Relaxed surfaces of Ba2Sr3O9 (C2/m)

Miller indices refer to the conventional cell with roughly a = 12.8 Å, b = 3.7 Å, c = 9.8 Å, beta = 107.7°. A slab's termination, or an adsorbate's site, needn't be the most stable one. Unless it was free, the lattice is the bulk crystal's, which may come from another functional.

A (101) slab (8 Ba, 36 O and 12 Sr atoms), relaxed in r2SCAN:
56
Lattice="3.6591 0 0 0 18.3011 0 0 0 27.2001" pbc="T T F"
O 0 3.857 7.843
O 0 18.162 7.863
O 0 10.862 7.972
O 0 14.726 7.985
Ba 1.83 1.869 8.562
Sr 1.83 16.475 8.746
Sr 1.83 5.54 8.78
Sr 1.83 9.12 8.817
Ba 1.83 12.799 8.793
O 0 7.339 8.988
O 0 3.732 9.335
O 0 18.241 9.356
O 0 10.913 9.462
O 0 14.725 9.476
O 1.83 1.924 11.246
O 1.83 5.366 11.189
O 1.83 9.267 11.214
O 1.83 16.409 11.279
Ba 0 7.341 11.842
O 1.83 12.818 11.906
Sr 0 3.667 11.966
Sr 0 11.03 11.96
Sr 0 14.601 11.962
Ba 0 18.293 12.025
O 1.83 1.916 12.726
O 1.83 5.402 12.663
O 1.83 9.233 12.683
O 1.83 16.427 12.753
O 0 14.692 14.448
O 0 3.584 14.517
O 0 7.415 14.537
O 0 10.902 14.474
Sr 1.83 1.788 15.24
Sr 1.83 9.15 15.234
Ba 1.83 12.826 15.175
Sr 1.83 16.518 15.238
O 0 -0.001 15.294
Ba 1.83 5.476 15.358
O 0 14.71 15.921
O 0 3.551 15.986
O 0 7.451 16.012
O 0 10.894 15.954
O 1.83 1.904 17.738
O 1.83 16.394 17.724
O 1.83 12.878 17.844
O 1.83 9.085 17.865
O 1.83 5.478 18.212
Ba 0 0.018 18.407
Sr 0 3.698 18.383
Sr 0 7.277 18.42
Sr 0 14.643 18.454
Ba 0 10.948 18.638
O 1.83 1.955 19.228
O 1.83 16.393 19.215
O 1.83 12.957 19.337
O 1.83 8.961 19.357
